Relaxed structures: P63/mmc GaSe(0001) on P-4m2 CdZnTe2(112) [zincblende (110)]

10 cells of GaSe(0001) on 2 of CdZnTe2(112), with [1-100] along [1-10]; the film is strained by −3.7% and −4.8% in the plane and +1.9% along its normal. The learned potential PET-MAD placed the film on the substrate, for up to three pairs of terminations. DFT then relaxed up to 6 Å on each side of the interface, with the rest of the substrate held and the rest of the film rigid, and the same atoms of each slab alone.

The interface (20 Cd, 60 Ga, 60 Se, 40 Te and 20 Zn atoms), relaxed in r2SCAN+rVV10:
200
Lattice="6.2657 0 0 0 17.8853 0 0 0 60.48" pbc="T T F"
Te 1.535 8.486 7.662
Te 1.535 17.429 7.662
Te 1.324 4.248 7.825
Te 1.324 13.191 7.825
Cd 2.679 1.925 8.476
Zn 2.688 6.335 8.514
Cd 2.679 10.868 8.476
Zn 2.688 15.277 8.514
Zn 0.023 4.149 10.106
Te 4.729 6.304 10.106
Cd 0.087 8.62 10.067
Zn 0.023 13.092 10.106
Te 4.729 15.247 10.106
Cd 0.087 17.563 10.067
Te 4.747 1.997 10.304
Te 4.747 10.94 10.304
Te 1.564 4.096 12.29
Te 1.564 13.039 12.29
Zn 3.133 1.951 12.404
Cd 3.133 6.422 12.404
Zn 3.133 10.894 12.404
Cd 3.133 15.365 12.404
Te 1.566 8.753 12.497
Te 1.566 17.695 12.497
Te 4.699 1.897 14.547
Te 4.699 10.84 14.547
Cd 0 4.228 14.64
Zn 0 8.699 14.64
Cd 0 13.17 14.64
Zn 0 17.642 14.64
Te 4.699 6.558 14.732
Te 4.699 15.5 14.732
Te 1.566 8.645 16.782
Te 1.566 17.588 16.782
Cd 3.133 2.033 16.875
Zn 3.133 6.504 16.875
Cd 3.133 10.975 16.875
Zn 3.133 15.447 16.875
Te 1.566 4.362 16.968
Te 1.566 13.305 16.968
Te 4.699 6.45 19.018
Te 4.699 15.393 19.018
Zn 0 4.309 19.11
Cd 0 8.78 19.11
Zn 0 13.251 19.11
Cd 0 17.723 19.11
Te 4.699 2.167 19.203
Te 4.699 11.11 19.203
Zn 3.133 2.114 21.346
Te 1.566 4.255 21.253
Cd 3.133 6.585 21.346
Zn 3.133 11.056 21.346
Te 1.566 13.198 21.253
Cd 3.133 15.528 21.346
Te 1.566 8.915 21.438
Te 1.566 17.858 21.438
Te 4.662 2.054 23.512
Cd 6.234 4.376 23.54
Te 4.659 10.994 23.519
Cd 6.238 13.31 23.543
Zn 6.254 8.87 23.559
Zn 6.252 17.811 23.552
Te 4.69 6.721 23.68
Te 4.696 15.659 23.675
Te 1.574 8.806 25.698
Te 1.581 17.748 25.679
Te 1.575 4.514 25.846
Te 1.59 13.455 25.841
Cd 3.162 2.186 25.919
Zn 3.144 6.669 25.859
Cd 3.174 11.117 25.941
Zn 3.15 15.609 25.852
Zn 5.809 4.472 27.439
Zn 5.826 13.445 27.435
Cd 5.806 17.827 27.533
Cd 5.813 8.868 27.579
Te 4.436 6.543 28.135
Te 4.438 15.511 28.13
Te 4.644 2.326 28.277
Te 4.69 11.287 28.28
Se 3.043 0.14 31.573
Se 6.194 1.924 31.625
Se 3.034 3.724 31.588
Se 6.17 5.495 31.592
Se 3.02 7.297 31.606
Se 6.158 9.078 31.58
Se 3.012 10.869 31.613
Se 6.164 12.671 31.6
Se 3.027 14.441 31.598
Se 6.184 16.243 31.599
Ga 0.98 0.134 32.839
Ga 4.089 1.93 32.813
Ga 0.969 3.725 32.84
Ga 4.086 5.506 32.824
Ga 0.942 7.293 32.825
Ga 4.078 9.083 32.826
Ga 0.935 10.869 32.826
Ga 4.08 12.658 32.831
Ga 0.957 14.448 32.838
Ga 4.09 16.237 32.811
Ga 4.087 1.927 35.245
Ga 4.088 16.237 35.245
Ga 0.96 0.137 35.258
Ga 0.957 3.719 35.258
Ga 4.09 5.506 35.251
Ga 0.952 7.295 35.251
Ga 4.091 9.082 35.251
Ga 0.95 10.868 35.251
Ga 4.09 12.658 35.254
Ga 0.955 14.448 35.257
Se 3.036 0.139 36.483
Se 6.169 1.928 36.483
Se 3.036 3.716 36.483
Se 6.169 5.505 36.483
Se 3.036 7.293 36.483
Se 6.169 9.082 36.483
Se 3.036 10.871 36.483
Se 6.169 12.659 36.483
Se 3.036 14.448 36.483
Se 6.169 16.236 36.483
Se 0.954 0.139 39.767
Se 4.087 1.928 39.767
Se 0.954 3.716 39.767
Se 4.087 5.505 39.767
Se 0.954 7.293 39.767
Se 4.087 9.082 39.767
Se 0.954 10.871 39.767
Se 4.087 12.659 39.767
Se 0.954 14.448 39.767
Se 4.087 16.236 39.767
Ga 3.035 0.139 40.997
Ga 6.168 1.928 40.997
Ga 3.035 3.716 40.997
Ga 6.168 5.505 40.997
Ga 3.035 7.293 40.997
Ga 6.168 9.082 40.997
Ga 3.035 10.87 40.997
Ga 6.168 12.659 40.997
Ga 3.035 14.447 40.997
Ga 6.168 16.236 40.997
Ga 3.042 0.139 43.421
Ga 6.175 1.928 43.421
Ga 3.042 3.716 43.421
Ga 6.175 5.505 43.421
Ga 3.042 7.293 43.421
Ga 6.175 9.082 43.421
Ga 3.042 10.87 43.421
Ga 6.175 12.659 43.421
Ga 3.042 14.447 43.421
Ga 6.175 16.236 43.421
Se 0.961 0.14 44.65
Se 4.094 1.928 44.65
Se 0.961 3.717 44.65
Se 4.094 5.505 44.65
Se 0.961 7.294 44.65
Se 4.094 9.082 44.65
Se 0.961 10.871 44.65
Se 4.094 12.659 44.65
Se 0.961 14.448 44.65
Se 4.094 16.237 44.65
Se 3.04 0.141 47.935
Se 6.173 1.929 47.935
Se 3.04 3.718 47.935
Se 6.173 5.506 47.935
Se 3.04 7.295 47.935
Se 6.173 9.083 47.935
Se 3.04 10.872 47.935
Se 6.173 12.661 47.935
Se 3.04 14.449 47.935
Se 6.173 16.238 47.935
Ga 0.958 0.141 49.165
Ga 4.091 1.929 49.165
Ga 0.958 3.717 49.165
Ga 4.091 5.506 49.165
Ga 0.958 7.295 49.165
Ga 4.091 9.083 49.165
Ga 0.958 10.872 49.165
Ga 4.091 12.66 49.165
Ga 0.958 14.449 49.165
Ga 4.091 16.237 49.165
Ga 0.96 0.139 51.597
Ga 4.093 1.927 51.597
Ga 0.96 3.716 51.597
Ga 4.093 5.504 51.597
Ga 0.96 7.293 51.597
Ga 4.093 9.081 51.597
Ga 0.96 10.87 51.597
Ga 4.093 12.658 51.597
Ga 0.96 14.447 51.597
Ga 4.093 16.235 51.597
Se 3.039 0.14 52.83
Se 6.172 1.928 52.83
Se 3.039 3.717 52.83
Se 6.172 5.505 52.83
Se 3.039 7.294 52.83
Se 6.172 9.082 52.83
Se 3.039 10.871 52.83
Se 6.172 12.659 52.83
Se 3.039 14.448 52.83
Se 6.172 16.236 52.83

The strained slab of P63/mmc GaSe(0001) alone (60 Ga and 60 Se atoms), relaxed in r2SCAN+rVV10:
120
Lattice="6.2657 0 0 0 17.8853 0 0 0 34.56" pbc="T T F"
Se 3.035 0.139 6.661
Se 6.169 1.927 6.662
Se 3.034 3.716 6.662
Se 6.167 5.505 6.661
Se 3.036 7.293 6.66
Se 6.168 9.082 6.659
Se 3.034 10.872 6.66
Se 6.169 12.661 6.66
Se 3.036 14.447 6.66
Se 6.169 16.235 6.66
Ga 0.954 0.138 7.893
Ga 4.087 1.927 7.892
Ga 0.954 3.716 7.893
Ga 4.087 5.504 7.893
Ga 0.955 7.293 7.891
Ga 4.087 9.082 7.891
Ga 0.954 10.871 7.891
Ga 4.088 12.658 7.893
Ga 0.956 14.447 7.893
Ga 4.088 16.235 7.892
Ga 0.963 0.139 10.323
Ga 4.097 1.928 10.323
Ga 0.964 3.716 10.323
Ga 4.097 5.505 10.324
Ga 0.964 7.293 10.323
Ga 4.097 9.082 10.322
Ga 0.964 10.87 10.323
Ga 4.097 12.658 10.323
Ga 0.964 14.447 10.323
Ga 4.096 16.236 10.322
Se 3.044 0.14 11.554
Se 6.177 1.928 11.554
Se 3.044 3.717 11.554
Se 6.177 5.505 11.554
Se 3.044 7.294 11.554
Se 6.177 9.082 11.554
Se 3.044 10.871 11.554
Se 6.177 12.66 11.554
Se 3.044 14.448 11.554
Se 6.177 16.237 11.554
Se 0.963 0.14 14.838
Se 4.096 1.928 14.838
Se 0.963 3.717 14.838
Se 4.096 5.505 14.838
Se 0.963 7.294 14.838
Se 4.096 9.083 14.838
Se 0.963 10.871 14.838
Se 4.096 12.66 14.838
Se 0.963 14.448 14.838
Se 4.096 16.237 14.838
Ga 3.043 0.14 16.068
Ga 6.176 1.928 16.068
Ga 3.043 3.717 16.068
Ga 6.176 5.505 16.068
Ga 3.043 7.294 16.068
Ga 6.176 9.082 16.068
Ga 3.043 10.871 16.068
Ga 6.176 12.659 16.068
Ga 3.043 14.448 16.068
Ga 6.176 16.236 16.068
Ga 3.05 0.14 18.492
Ga 6.183 1.928 18.492
Ga 3.05 3.717 18.492
Ga 6.183 5.505 18.492
Ga 3.05 7.294 18.492
Ga 6.183 9.082 18.492
Ga 3.05 10.871 18.492
Ga 6.183 12.659 18.492
Ga 3.05 14.448 18.492
Ga 6.183 16.237 18.492
Se 0.969 0.14 19.721
Se 4.102 1.929 19.721
Se 0.969 3.717 19.721
Se 4.102 5.506 19.721
Se 0.969 7.294 19.721
Se 4.102 9.083 19.721
Se 0.969 10.871 19.721
Se 4.102 12.66 19.721
Se 0.969 14.448 19.721
Se 4.102 16.237 19.721
Se 3.048 0.141 23.007
Se 6.181 1.93 23.007
Se 3.048 3.718 23.007
Se 6.181 5.507 23.007
Se 3.048 7.295 23.007
Se 6.181 9.084 23.007
Se 3.048 10.873 23.007
Se 6.181 12.661 23.007
Se 3.048 14.45 23.007
Se 6.181 16.238 23.007
Ga 0.966 0.141 24.237
Ga 4.099 1.929 24.237
Ga 0.966 3.718 24.237
Ga 4.099 5.506 24.237
Ga 0.966 7.295 24.237
Ga 4.099 9.084 24.237
Ga 0.966 10.872 24.237
Ga 4.099 12.661 24.237
Ga 0.966 14.449 24.237
Ga 4.099 16.238 24.237
Ga 0.968 0.139 26.668
Ga 4.101 1.928 26.668
Ga 0.968 3.716 26.668
Ga 4.101 5.505 26.668
Ga 0.968 7.293 26.668
Ga 4.101 9.082 26.668
Ga 0.968 10.87 26.668
Ga 4.101 12.659 26.668
Ga 0.968 14.447 26.668
Ga 4.101 16.236 26.668
Se 3.048 0.14 27.901
Se 6.181 1.929 27.901
Se 3.048 3.717 27.901
Se 6.181 5.506 27.901
Se 3.048 7.294 27.901
Se 6.181 9.083 27.901
Se 3.048 10.871 27.901
Se 6.181 12.66 27.901
Se 3.048 14.448 27.901
Se 6.181 16.237 27.901
